Relaxed surfaces of MgNi5As2 (Immm)

Miller indices refer to the conventional cell with roughly a = 3.5 Å, b = 6.7 Å, c = 9.3 Å. A slab's termination, or an adsorbate's site, needn't be the most stable one. Unless it was free, the lattice is the bulk crystal's, which may come from another functional.

A (121) slab with S added as an adsorbate (8 As, 4 Mg, 20 Ni and 1 S atoms), relaxed in RPBE with the first 16 atoms held:
33
Lattice="6.024 0 0 0.1499 7.8421 0 0 0 22.6069" pbc="T T F"
As 4.835 5.325 5.775
Ni 5.241 3.063 6.324
Ni 2.89 6.495 6.545
Ni 3.043 4.031 6.578
Ni 3.438 1.559 6.795
As 1.325 2.515 6.838
Mg 0.303 7.708 6.781
Ni 0.756 5.025 7.102
As 3.884 7.695 8.244
Ni 4.333 5.281 8.282
Ni 1.676 1.076 8.732
Ni 2.212 3.739 8.872
Ni 2.043 6.342 8.922
Mg 5.18 2.356 8.988
As 0.239 4.993 9.488
Ni 5.789 7.38 9.507
As 2.642 2.299 10.6
Ni 3.253 7.736 10.632
Mg 3.745 4.933 11.118
Ni 0.836 0.97 11.212
Ni 0.625 3.525 11.194
Ni 1.198 6.223 11.391
Ni 4.545 2.021 11.833
As 5.185 7.47 11.844
Ni 2.129 2.367 13
As 1.549 4.739 13.166
Ni 5.801 3.339 13.479
Mg 2.625 7.492 13.487
Ni 5.975 0.869 13.583
Ni 5.677 6.044 13.575
Ni 3.627 4.367 13.984
As 4.036 2.052 14.33
S 4.121 6.205 15.062

A (121) slab with S added as an adsorbate (8 As, 4 Mg, 20 Ni and 1 S atoms), relaxed in RPBE with the first 16 atoms held:
33
Lattice="6.024 0 0 0.1499 7.8421 0 0 0 22.6069" pbc="T T F"
As 4.835 5.325 5.775
Ni 5.241 3.063 6.324
Ni 2.89 6.495 6.545
Ni 3.043 4.031 6.578
Ni 3.438 1.559 6.795
As 1.325 2.515 6.838
Mg 0.303 7.708 6.781
Ni 0.756 5.025 7.102
As 3.884 7.695 8.244
Ni 4.333 5.281 8.282
Ni 1.676 1.076 8.732
Ni 2.212 3.739 8.872
Ni 2.043 6.342 8.922
Mg 5.18 2.356 8.988
As 0.239 4.993 9.488
Ni 5.789 7.38 9.507
As 2.617 2.283 10.606
Ni 3.214 7.738 10.625
Ni 0.61 3.543 11.222
Mg 3.745 4.906 11.155
Ni 0.816 0.995 11.389
Ni 1.209 6.214 11.38
As 5.167 7.436 11.79
Ni 4.515 1.937 11.877
Ni 2.208 2.508 12.968
As 1.515 4.737 13.191
Ni 5.564 5.808 13.37
Mg 2.498 7.621 13.397
Ni 5.776 3.175 13.499
Ni 5.139 0.403 13.953
Ni 3.613 4.514 14.018
As 3.908 2.257 14.532
S 4.207 6.519 14.978

A (121) slab (8 As, 4 Mg and 20 Ni atoms), relaxed in RPBE with the first 16 atoms held:
32
Lattice="6.024 0 0 0.1499 7.8421 0 0 0 22.6069" pbc="T T F"
As 4.835 5.325 5.775
Ni 5.241 3.063 6.324
Ni 2.89 6.495 6.545
Ni 3.043 4.031 6.578
Ni 3.438 1.559 6.795
As 1.325 2.515 6.838
Mg 0.303 7.708 6.781
Ni 0.756 5.025 7.102
As 3.884 7.695 8.244
Ni 4.333 5.281 8.282
Ni 1.676 1.076 8.732
Ni 2.212 3.739 8.872
Ni 2.043 6.342 8.922
Mg 5.18 2.356 8.988
As 0.239 4.993 9.488
Ni 5.789 7.38 9.507
As 2.642 2.308 10.619
Ni 3.267 7.763 10.599
Mg 3.732 4.942 11.122
Ni 0.839 0.958 11.187
Ni 0.668 3.56 11.235
Ni 1.207 6.224 11.373
Ni 4.573 2.018 11.823
As 5.171 7.447 11.862
Ni 2.127 2.277 13.007
As 1.56 4.783 13.265
Ni 5.475 5.747 13.317
Mg 2.729 7.435 13.325
Ni 5.863 3.27 13.529
Ni 6.015 0.803 13.563
Ni 3.669 4.243 13.785
As 4.073 1.978 14.331
